Relaxed structures from a DFT study of TiI4 adsorbed on amorphous Al2O3 with 7.2 OH per nm²

They can include metastable forms and reference structures, such as a clean host or a free molecule. Learned potentials proposed many of the starting structures, and made any amorphous part.

A slab (Al36H14I4O61Ti), relaxed in r2SCAN+rVV10 with the first 52 atoms held:
116
Lattice="10.3634 0 0 -0.0736 10.699 0 0 0 33" pbc="T T F"
H 0.559 4.656 5
H 9.607 0.713 5.199
H 5.632 10.403 5.731
O 0.467 5.129 5.829
O 9.748 10.666 5.761
H 9.216 6.821 6.071
O 5.081 10.394 6.52
H 5.85 3.325 6.611
H 1.074 0.032 6.696
O 8.667 6.339 6.703
O 9.895 2.857 6.856
O 7.309 9.059 6.923
O 7.394 1.112 7.008
O 5.21 2.731 7.013
O 2.407 3.369 7.13
Al 9.449 4.684 7.081
Al 1.776 5.05 7.104
O 2.843 6.349 7.106
Al 8.641 10.293 7.097
O 1.708 0.529 7.281
Al 1.059 2.227 7.485
Al 5.694 1.061 7.626
O 7.882 4.029 7.639
O 9.609 8.793 7.656
Al 5.698 9.097 7.78
Al 8.473 2.212 7.85
Al 8.071 7.673 7.858
O 3.776 9.044 8.201
Al 3.864 3.176 8.336
O 0.419 4.942 8.326
O 9.387 0.712 8.424
Al 3.141 7.388 8.432
O 4.031 1.361 8.509
O 6.329 7.542 8.528
Al 2.936 10.63 8.5
O 5.972 10.427 8.972
Al 6.879 4.149 9.114
O 0.801 2.328 9.245
O 5.134 4.168 9.174
Al 10.305 8.272 9.16
O 1.593 7.613 9.329
O 9.011 7.104 9.36
O 7.605 2.534 9.503
O 2.728 4.054 9.619
Al 0.226 0.58 9.739
O 4.096 6.629 9.674
Al 0.954 4.024 9.782
O 1.936 10.629 9.955
O 7.274 5.504 10.122
Al 5.875 6.843 10.183
O 9.971 9.604 10.252
Al 4.009 4.947 10.604
Al 5.896 10.109 10.632
Al 8.875 5.932 10.711
O 10.082 4.584 10.961
Al 8.012 1.805 11.093
Al 1.993 7.273 11.086
O 9.735 1.301 11.208
O 6.388 8.444 11.185
O 4.387 10.561 11.445
O 6.89 0.537 11.57
O 2.469 5.643 11.572
O 5.252 5.96 11.602
Al 2.557 10.405 11.712
O 4.498 3.603 11.795
O 0.342 7.509 11.798
Al 10.084 9.179 11.909
O 2.786 8.532 12.027
O 7.607 3.049 12.248
O 2.261 1.475 12.253
O 8.626 5.967 12.493
O 0.898 10.235 12.57
Al 0.378 1.232 12.732
Al 3.485 2.558 12.757
Al 6.001 3.347 12.817
Al 9.747 4.457 12.836
Al 7.09 8.53 12.863
Al 5.306 0.254 12.996
O 8.835 8.704 13.018
Al 2.286 5.42 13.331
Al 5.174 6.153 13.299
O 0.148 2.911 13.364
O 5.022 1.918 13.485
O 0.586 5.585 13.572
Al 10.121 7.184 13.644
O 2.584 3.716 13.773
O 3.546 6.578 13.793
O 6.505 7.175 13.79
O 6.512 9.982 13.753
O 3.674 10.124 13.779
O 9.341 0.859 13.913
H 1.648 3.355 13.878
O 6.065 4.74 13.916
Al 2.887 8.354 13.857
Al 7.675 5.714 14.07
O 8.656 4.251 14.348
Al 9.045 2.548 14.556
O 1.198 8.012 14.553
H 3.334 10.575 14.584
Al 7.931 10.669 14.638
O 8.868 6.832 14.95
O 7.508 1.658 15.186
H 8.531 7.662 15.361
O 3.375 8.346 15.617
H 6.859 1.948 15.829
O 8.149 9.437 15.803
H 4.156 8.616 16.112
O 9.873 2.751 16.223
I 1.726 0.353 16.288
H 10.302 3.619 16.378
H 0.152 2.043 16.489
Ti 1.661 8.061 16.541
H 8.727 9.508 16.571
I 1.848 5.371 16.762
I 9.995 8.181 18.229
I 3.365 8.416 18.663

A slab (Al36H14I4O61Ti), relaxed in r2SCAN+rVV10 with the first 52 atoms held:
116
Lattice="10.3634 0 0 -0.0736 10.699 0 0 0 33" pbc="T T F"
H 0.559 4.656 5
H 9.607 0.713 5.199
H 5.632 10.403 5.731
O 0.467 5.129 5.829
O 9.748 10.666 5.761
H 9.216 6.821 6.071
O 5.081 10.394 6.52
H 5.85 3.325 6.611
H 1.074 0.032 6.696
O 8.667 6.339 6.703
O 9.895 2.857 6.856
O 7.309 9.059 6.923
O 7.394 1.112 7.008
O 5.21 2.731 7.013
O 2.407 3.369 7.13
Al 9.449 4.684 7.081
Al 1.776 5.05 7.104
O 2.843 6.349 7.106
Al 8.641 10.293 7.097
O 1.708 0.529 7.281
Al 1.059 2.227 7.485
Al 5.694 1.061 7.626
O 7.882 4.029 7.639
O 9.609 8.793 7.656
Al 5.698 9.097 7.78
Al 8.473 2.212 7.85
Al 8.071 7.673 7.858
O 3.776 9.044 8.201
Al 3.864 3.176 8.336
O 0.419 4.942 8.326
O 9.387 0.712 8.424
Al 3.141 7.388 8.432
O 4.031 1.361 8.509
O 6.329 7.542 8.528
Al 2.936 10.63 8.5
O 5.972 10.427 8.972
Al 6.879 4.149 9.114
O 0.801 2.328 9.245
O 5.134 4.168 9.174
Al 10.305 8.272 9.16
O 1.593 7.613 9.329
O 9.011 7.104 9.36
O 7.605 2.534 9.503
O 2.728 4.054 9.619
Al 0.226 0.58 9.739
O 4.096 6.629 9.674
Al 0.954 4.024 9.782
O 1.936 10.629 9.955
O 7.274 5.504 10.122
Al 5.875 6.843 10.183
O 9.971 9.604 10.252
Al 4.009 4.947 10.604
Al 5.877 10.121 10.641
Al 8.89 5.932 10.701
O 10.057 4.55 10.947
Al 8.012 1.809 11.09
Al 1.997 7.276 11.081
O 9.734 1.308 11.212
O 6.368 8.458 11.203
O 4.384 10.556 11.501
O 6.881 0.546 11.583
O 2.467 5.645 11.562
O 5.24 5.966 11.611
O 0.289 7.438 11.677
Al 2.55 10.394 11.69
O 4.486 3.596 11.812
Al 10.098 9.137 11.898
O 2.76 8.531 12.062
O 7.62 3.108 12.188
O 2.298 1.439 12.303
O 8.62 5.934 12.504
O 0.89 10.229 12.53
Al 0.39 1.213 12.727
Al 3.511 2.538 12.814
Al 6.014 3.349 12.797
Al 9.682 4.354 12.807
Al 7.08 8.534 12.884
Al 5.369 0.232 13.045
O 8.829 8.615 12.96
Al 2.249 5.393 13.302
Al 5.147 6.15 13.314
O 0.191 2.885 13.363
O 5.081 1.913 13.495
O 0.542 5.507 13.533
Al 9.971 7.052 13.462
H 1.597 3.333 13.798
O 2.555 3.704 13.789
O 3.508 6.527 13.85
O 6.495 7.163 13.795
O 6.645 10.017 13.816
O 6.05 4.731 13.914
Al 2.893 8.322 13.933
O 3.916 9.982 13.903
O 9.412 0.856 13.964
Al 7.645 5.658 14.091
O 1.035 8.021 14.195
O 8.627 4.168 14.349
Al 9.224 2.528 14.721
Al 8.046 10.653 14.743
O 8.862 6.761 14.934
H 3.948 10.053 14.875
H 0.952 8.124 15.154
H 8.584 7.603 15.357
O 7.736 1.604 15.454
O 3.184 8.485 15.671
O 8.433 9.379 15.848
H 7.033 1.913 16.031
I 1.613 0.522 16.23
O 10.194 3.077 16.197
H 3.198 7.708 16.232
H 9.937 4.016 16.251
H 9.026 9.563 16.579
I 4.194 3.163 17.122
Ti 1.546 2.966 17.249
I 1.341 5.675 17.244
I 0.952 2.463 19.673

A slab (Al36H14I4O61Ti), relaxed in r2SCAN+rVV10 with the first 52 atoms held:
116
Lattice="10.3634 0 0 -0.0736 10.699 0 0 0 33" pbc="T T F"
H 0.559 4.656 5
H 9.607 0.713 5.199
H 5.632 10.403 5.731
O 0.467 5.129 5.829
O 9.748 10.666 5.761
H 9.216 6.821 6.071
O 5.081 10.394 6.52
H 5.85 3.325 6.611
H 1.074 0.032 6.696
O 8.667 6.339 6.703
O 9.895 2.857 6.856
O 7.309 9.059 6.923
O 7.394 1.112 7.008
O 5.21 2.731 7.013
O 2.407 3.369 7.13
Al 9.449 4.684 7.081
Al 1.776 5.05 7.104
O 2.843 6.349 7.106
Al 8.641 10.293 7.097
O 1.708 0.529 7.281
Al 1.059 2.227 7.485
Al 5.694 1.061 7.626
O 7.882 4.029 7.639
O 9.609 8.793 7.656
Al 5.698 9.097 7.78
Al 8.473 2.212 7.85
Al 8.071 7.673 7.858
O 3.776 9.044 8.201
Al 3.864 3.176 8.336
O 0.419 4.942 8.326
O 9.387 0.712 8.424
Al 3.141 7.388 8.432
O 4.031 1.361 8.509
O 6.329 7.542 8.528
Al 2.936 10.63 8.5
O 5.972 10.427 8.972
Al 6.879 4.149 9.114
O 0.801 2.328 9.245
O 5.134 4.168 9.174
Al 10.305 8.272 9.16
O 1.593 7.613 9.329
O 9.011 7.104 9.36
O 7.605 2.534 9.503
O 2.728 4.054 9.619
Al 0.226 0.58 9.739
O 4.096 6.629 9.674
Al 0.954 4.024 9.782
O 1.936 10.629 9.955
O 7.274 5.504 10.122
Al 5.875 6.843 10.183
O 9.971 9.604 10.252
Al 4.009 4.947 10.604
Al 5.877 10.121 10.641
Al 8.89 5.932 10.701
O 10.057 4.55 10.948
Al 8.012 1.809 11.09
Al 1.997 7.276 11.081
O 9.734 1.308 11.212
O 6.367 8.458 11.203
O 4.384 10.556 11.501
O 6.88 0.546 11.583
O 2.468 5.646 11.562
O 5.24 5.966 11.611
O 0.289 7.439 11.677
Al 2.55 10.395 11.69
O 4.485 3.597 11.812
Al 10.098 9.138 11.898
O 2.76 8.531 12.062
O 7.618 3.107 12.187
O 2.297 1.44 12.302
O 8.62 5.934 12.504
O 0.89 10.23 12.53
Al 0.39 1.214 12.726
Al 3.511 2.539 12.814
Al 6.013 3.35 12.797
Al 9.683 4.355 12.807
Al 7.079 8.534 12.884
Al 5.369 0.232 13.044
O 8.829 8.616 12.96
Al 2.249 5.394 13.302
Al 5.147 6.151 13.314
O 0.191 2.886 13.363
O 5.08 1.913 13.495
O 0.543 5.508 13.534
Al 9.971 7.053 13.462
H 1.597 3.333 13.798
O 2.555 3.705 13.789
O 6.495 7.163 13.794
O 6.644 10.018 13.817
O 6.049 4.731 13.914
O 3.507 6.528 13.85
Al 2.893 8.323 13.933
O 3.914 9.984 13.901
O 9.41 0.857 13.962
Al 7.644 5.658 14.09
O 1.035 8.022 14.195
O 8.626 4.168 14.348
Al 9.225 2.529 14.721
Al 8.046 10.654 14.742
O 8.862 6.76 14.933
H 3.942 10.06 14.873
H 0.951 8.132 15.153
H 8.583 7.602 15.357
O 7.739 1.604 15.457
O 3.183 8.487 15.671
O 8.436 9.379 15.845
H 7.037 1.912 16.036
I 1.61 0.521 16.23
O 10.196 3.08 16.196
H 9.943 4.019 16.246
H 3.195 7.711 16.233
H 9.028 9.563 16.577
I 4.195 3.16 17.114
Ti 1.548 2.965 17.249
I 1.343 5.675 17.248
I 0.958 2.462 19.674

A slab (Al36H14I4O61Ti), relaxed in r2SCAN+rVV10 with the first 52 atoms held:
116
Lattice="10.3634 0 0 -0.0736 10.699 0 0 0 33" pbc="T T F"
H 0.559 4.656 5
H 9.607 0.713 5.199
H 5.632 10.403 5.731
O 0.467 5.129 5.829
O 9.748 10.666 5.761
H 9.216 6.821 6.071
O 5.081 10.394 6.52
H 5.85 3.325 6.611
H 1.074 0.032 6.696
O 8.667 6.339 6.703
O 9.895 2.857 6.856
O 7.309 9.059 6.923
O 7.394 1.112 7.008
O 5.21 2.731 7.013
O 2.407 3.369 7.13
Al 9.449 4.684 7.081
Al 1.776 5.05 7.104
O 2.843 6.349 7.106
Al 8.641 10.293 7.097
O 1.708 0.529 7.281
Al 1.059 2.227 7.485
Al 5.694 1.061 7.626
O 7.882 4.029 7.639
O 9.609 8.793 7.656
Al 5.698 9.097 7.78
Al 8.473 2.212 7.85
Al 8.071 7.673 7.858
O 3.776 9.044 8.201
Al 3.864 3.176 8.336
O 0.419 4.942 8.326
O 9.387 0.712 8.424
Al 3.141 7.388 8.432
O 4.031 1.361 8.509
O 6.329 7.542 8.528
Al 2.936 10.63 8.5
O 5.972 10.427 8.972
Al 6.879 4.149 9.114
O 0.801 2.328 9.245
O 5.134 4.168 9.174
Al 10.305 8.272 9.16
O 1.593 7.613 9.329
O 9.011 7.104 9.36
O 7.605 2.534 9.503
O 2.728 4.054 9.619
Al 0.226 0.58 9.739
O 4.096 6.629 9.674
Al 0.954 4.024 9.782
O 1.936 10.629 9.955
O 7.274 5.504 10.122
Al 5.875 6.843 10.183
O 9.971 9.604 10.252
Al 4.009 4.947 10.604
Al 5.901 10.115 10.639
Al 8.886 5.933 10.706
O 10.065 4.562 10.96
Al 8.015 1.82 11.092
Al 1.985 7.264 11.076
O 9.744 1.326 11.212
O 6.389 8.445 11.185
O 4.399 10.523 11.492
O 6.896 0.545 11.58
O 2.474 5.649 11.567
O 5.23 5.974 11.617
O 0.282 7.448 11.693
Al 2.562 10.411 11.696
O 4.51 3.574 11.774
Al 10.097 9.145 11.899
O 2.743 8.529 12.042
O 7.613 3.118 12.178
O 2.309 1.442 12.314
O 8.628 5.949 12.517
O 0.886 10.236 12.541
Al 0.396 1.22 12.72
Al 3.487 2.599 12.839
Al 6.006 3.334 12.791
Al 9.698 4.393 12.828
Al 7.074 8.512 12.869
Al 5.347 0.242 13.028
O 8.826 8.658 12.985
O 0.317 2.937 13.323
Al 2.277 5.354 13.309
Al 5.143 6.138 13.32
O 5.055 1.905 13.495
Al 9.974 7.073 13.488
O 0.569 5.553 13.558
H 1.245 3.255 13.67
O 2.642 3.755 13.813
O 6.497 7.148 13.782
O 6.585 9.981 13.784
O 9.386 0.942 13.92
O 6.05 4.719 13.917
O 3.496 6.591 13.858
Al 2.839 8.355 13.879
O 3.756 10.015 13.875
Al 7.644 5.643 14.111
O 1.02 8.105 14.244
O 8.656 4.149 14.332
Al 8.038 10.644 14.648
H 3.494 10.479 14.701
Al 9.11 2.515 14.879
O 8.863 6.758 14.941
H 0.742 8.607 15.025
O 7.566 1.546 15.336
H 8.579 7.599 15.363
O 8.568 9.396 15.734
H 3.533 7.334 15.841
O 3.224 8.252 15.756
H 6.961 1.685 16.071
O 10.064 2.518 16.297
I 2.195 0.383 16.591
H 0.124 3.311 16.62
H 8.489 9.531 16.68
I 5.674 7.097 17.396
Ti 3.829 9.112 17.411
I 5.722 0.189 18.098
I 2.516 8.385 19.472
